Relaxed surfaces of Mg5O8SnK2 (R-3m)

Miller indices refer to the conventional cell with roughly a = 6.1 Å, c = 32.9 Å. A slab's termination, or an adsorbate's site, needn't be the most stable one. Unless it was free, the lattice is the bulk crystal's, which may come from another functional.

A (0001) slab (4 K, 10 Mg, 16 O and 2 Sn atoms), relaxed in r2SCAN+rVV10 with the first 12 atoms held:
32
Lattice="6.1507 0 0 -3.0753 5.3266 0 0 0 26.4906" pbc="T T F"
O 0 0 12.063
O -1.502 2.684 12.07
O 1.502 2.684 12.07
O 0 5.285 12.07
Mg 0 1.776 13.245
Mg 3.075 1.776 13.245
Mg -1.538 4.439 13.245
Mg 1.538 4.439 13.245
O 1.502 0.867 14.421
O 4.649 0.867 14.421
O 0 3.551 14.427
O 3.075 3.593 14.421
K 1.585 2.566 8.03
K 4.565 2.566 8.03
O 0 1.795 9.743
O -1.524 4.394 9.736
O 1.524 4.394 9.736
O 3.075 1.789 9.782
Mg 1.537 0.85 10.675
Mg 4.614 0.85 10.675
Sn 0 3.564 10.736
Mg 3.075 3.567 10.741
Mg 1.543 2.644 15.715
Mg 4.607 2.644 15.715
Sn 0 0.032 15.824
Mg 3.075 0.002 15.784
O 3.075 1.764 16.631
O 0 1.8 16.745
O -1.569 4.413 16.758
O 1.569 4.413 16.758
K 0 3.63 18.427
K 3.075 3.184 18.451

A (10-14) slab (12 K, 30 Mg, 48 O and 6 Sn atoms), relaxed in r2SCAN+rVV10:
96
Lattice="6.1507 0 0 0 13.0353 0 0 0 28.9598" pbc="T T F"
K 4.666 11.681 7.077
Mg 1.546 6.187 7.984
O 0.056 7.295 8.042
O 2.983 7.372 7.972
Mg 4.624 8.574 8.004
Mg 1.48 8.866 8.004
O 6.061 10.003 8.002
O 3.089 10.064 8.049
O 1.617 2.937 9.511
O 4.651 2.854 9.606
K 0.037 0.614 9.701
K 3.064 0.628 9.732
O 1.603 5.66 9.886
Sn 3.158 4.12 10.01
Sn 3.065 10.313 10.039
Mg 6.139 10.315 10.007
Mg 0.025 4.108 10.066
O 4.559 5.678 10.086
Mg 3.097 7.213 10.082
Mg 6.065 7.2 10.056
O 1.565 8.734 10.171
O 4.561 8.694 10.171
O 4.599 11.62 10.2
O 1.538 11.605 10.25
O 3.071 4.224 11.997
O 0.036 4.279 11.995
K 1.541 2.069 12.168
K 4.621 2.069 12.203
Mg 1.548 5.589 12.23
Mg 4.631 5.578 12.21
O 3.046 7.184 12.185
O 6.147 7.214 12.214
Mg 1.525 8.697 12.241
Mg 4.6 8.695 12.256
O 3.076 10.143 12.281
O 6.132 10.161 12.338
Mg 1.543 11.748 12.285
Mg 4.603 11.75 12.272
O 6.148 0.01 12.526
O 3.076 13.03 12.497
O 1.519 5.772 14.239
O 4.627 5.772 14.219
Mg 3.072 7.075 14.445
Sn 6.147 7.085 14.414
O 1.497 8.658 14.373
O 4.637 8.652 14.37
Sn 6.147 0.146 14.546
Mg 3.072 0.156 14.515
K 0 3.615 14.48
K 3.069 3.615 14.48
Mg 3.069 10.133 14.48
Mg 6.14 10.133 14.48
O 1.497 11.608 14.586
O 4.637 11.615 14.59
O 1.519 1.459 14.721
O 4.627 1.459 14.741
O 6.148 7.221 16.434
O 3.076 7.237 16.463
O 6.132 10.105 16.621
O 6.147 0.017 16.746
Mg 1.548 1.642 16.729
Mg 1.543 8.518 16.675
Mg 4.603 8.516 16.688
O 3.076 10.123 16.678
Mg 1.525 11.569 16.719
Mg 4.6 11.572 16.704
O 3.046 0.047 16.775
Mg 4.631 1.653 16.75
K 1.541 5.162 16.792
K 4.621 5.162 16.756
O 0.036 2.952 16.965
O 3.071 3.007 16.963
O 1.538 8.661 18.709
O 4.599 8.646 18.76
O 1.565 11.532 18.789
O 4.561 11.572 18.789
Mg 3.097 0.018 18.878
Mg 6.065 0.031 18.904
O 4.559 1.553 18.874
Mg 0.025 3.123 18.894
Sn 3.158 3.111 18.95
Sn 3.065 9.954 18.921
Mg 6.139 9.952 18.953
O 1.603 1.571 19.073
K 3.064 6.603 19.228
K 0.037 6.617 19.258
O 1.617 4.294 19.449
O 4.651 4.377 19.353
O 3.089 10.203 20.91
O 0.056 12.971 20.917
Mg 1.546 1.044 20.976
O 6.061 10.263 20.957
Mg 1.48 11.4 20.956
Mg 4.624 11.692 20.956
O 2.983 12.894 20.988
K 4.666 8.586 21.882

A (10-14) slab (20 K, 50 Mg, 80 O and 10 Sn atoms), relaxed in r2SCAN+rVV10 with the first 60 atoms held:
160
Lattice="6.1507 0 0 0 13.0353 0 0 0 37.893" pbc="T T F"
Sn 0 0.175 14.598
Mg 3.075 0.183 14.58
O 1.502 11.614 14.601
O 4.649 11.614 14.601
O 1.524 1.48 14.799
O 4.627 1.48 14.799
O 0 7.189 16.374
O 3.075 7.216 16.375
Mg 1.547 8.491 16.599
Mg 4.604 8.491 16.599
O 0 10.109 16.613
O 3.075 10.138 16.644
K 1.538 5.067 16.713
K 4.613 5.067 16.713
Mg 1.538 11.584 16.713
Mg 4.613 11.584 16.713
O 3.075 0.024 16.814
Mg 1.528 1.643 16.827
Mg 4.622 1.643 16.827
O 0 13.031 16.782
O 0 2.917 17.051
O 3.075 2.944 17.052
O 1.551 8.653 18.627
O 4.599 8.653 18.627
Mg 0 9.951 18.846
Sn 3.075 9.959 18.828
O 1.574 11.555 18.825
O 4.577 11.555 18.825
Mg 0 0 18.946
Mg 3.075 0 18.946
K 0 6.518 18.946
K 3.075 6.518 18.946
Mg 0 3.085 19.047
O 1.574 1.481 19.068
O 4.577 1.481 19.068
Sn 3.075 3.077 19.065
O 1.551 4.382 19.266
O 4.599 4.382 19.266
O 0 10.118 20.842
O 3.075 10.092 20.84
O 0 0.004 21.111
Mg 1.528 11.393 21.066
Mg 4.622 11.393 21.066
O 3.075 13.012 21.079
Mg 1.538 1.451 21.18
Mg 4.613 1.451 21.18
O 3.075 2.898 21.249
K 1.538 7.969 21.18
K 4.613 7.969 21.18
O 0 2.926 21.28
Mg 1.547 4.545 21.294
Mg 4.604 4.545 21.294
O 0 5.846 21.519
O 3.075 5.819 21.518
O 1.524 11.556 23.094
O 4.627 11.556 23.094
O 1.502 1.422 23.292
O 4.649 1.422 23.292
Sn 0 12.861 23.295
Mg 3.075 12.853 23.313
K 4.672 11.716 7.096
Mg 1.55 6.22 7.978
O 0.059 7.327 8.043
O 2.987 7.406 7.975
Mg 4.629 8.611 8.015
Mg 1.484 8.902 8.018
O 6.065 10.039 8.023
O 3.093 10.102 8.066
O 1.619 2.936 9.507
O 4.653 2.855 9.594
K 0.043 0.63 9.71
K 3.068 0.642 9.734
O 1.607 5.665 9.874
Sn 3.16 4.121 9.997
Mg 6.145 10.341 10.033
Mg 0.028 4.107 10.05
O 4.561 5.682 10.073
Mg 3.102 7.23 10.078
Mg 6.064 7.216 10.051
Sn 3.07 10.341 10.057
O 4.564 8.714 10.175
O 1.571 8.757 10.175
O 4.603 11.648 10.227
O 1.544 11.634 10.278
O 3.075 4.218 11.985
O 0.038 4.269 11.98
K 1.548 2.075 12.191
K 4.624 2.073 12.216
Mg 1.551 5.577 12.201
Mg 4.634 5.565 12.187
O 3.05 7.19 12.172
O 6.149 7.219 12.19
Mg 1.529 8.712 12.236
Mg 4.606 8.711 12.251
O 3.081 10.159 12.291
O 6.137 10.178 12.337
Mg 1.548 11.776 12.317
Mg 4.609 11.778 12.306
O 3.08 0.019 12.545
O 0.003 0.037 12.573
O 1.521 5.753 14.194
O 4.632 5.752 14.183
Sn 0.001 7.067 14.368
Mg 3.075 7.055 14.387
O 1.496 8.659 14.352
O 4.648 8.654 14.354
K 0.002 3.6 14.492
K 3.075 3.592 14.498
Mg 3.074 10.149 14.468
Mg 6.148 10.144 14.474
Mg 3.074 2.886 23.425
Mg 6.148 2.891 23.419
K 0.002 9.435 23.401
K 3.075 9.444 23.395
O 1.496 4.376 23.541
O 4.648 4.382 23.539
Sn 0.001 5.968 23.525
Mg 3.075 5.98 23.506
O 1.521 7.282 23.699
O 4.632 7.283 23.71
O 0.003 12.998 25.32
O 3.08 13.017 25.348
Mg 1.548 1.259 25.576
Mg 4.609 1.258 25.587
O 3.081 2.876 25.602
O 6.137 2.857 25.556
Mg 4.606 4.325 25.642
Mg 1.529 4.323 25.657
O 3.05 5.845 25.721
O 6.149 5.816 25.703
Mg 1.551 7.458 25.692
Mg 4.634 7.471 25.706
K 1.548 10.96 25.702
K 4.624 10.962 25.677
O 0.038 8.766 25.913
O 3.075 8.817 25.908
O 1.544 1.402 27.615
O 4.603 1.387 27.666
O 1.571 4.278 27.718
O 4.564 4.322 27.718
Sn 3.07 2.695 27.836
Mg 3.102 5.806 27.815
Mg 6.064 5.819 27.842
O 4.561 7.354 27.82
Mg 0.028 8.929 27.843
Mg 6.145 2.694 27.86
Sn 3.16 8.915 27.896
O 1.607 7.37 28.019
K 0.043 12.405 28.183
K 3.068 12.394 28.159
O 4.653 10.181 28.299
O 1.619 10.1 28.386
O 3.093 2.934 29.827
O 0.059 5.708 29.85
O 6.065 2.997 29.87
Mg 1.484 4.133 29.875
Mg 4.629 4.425 29.878
O 2.987 5.629 29.918
Mg 1.55 6.815 29.915
K 4.672 1.319 30.797
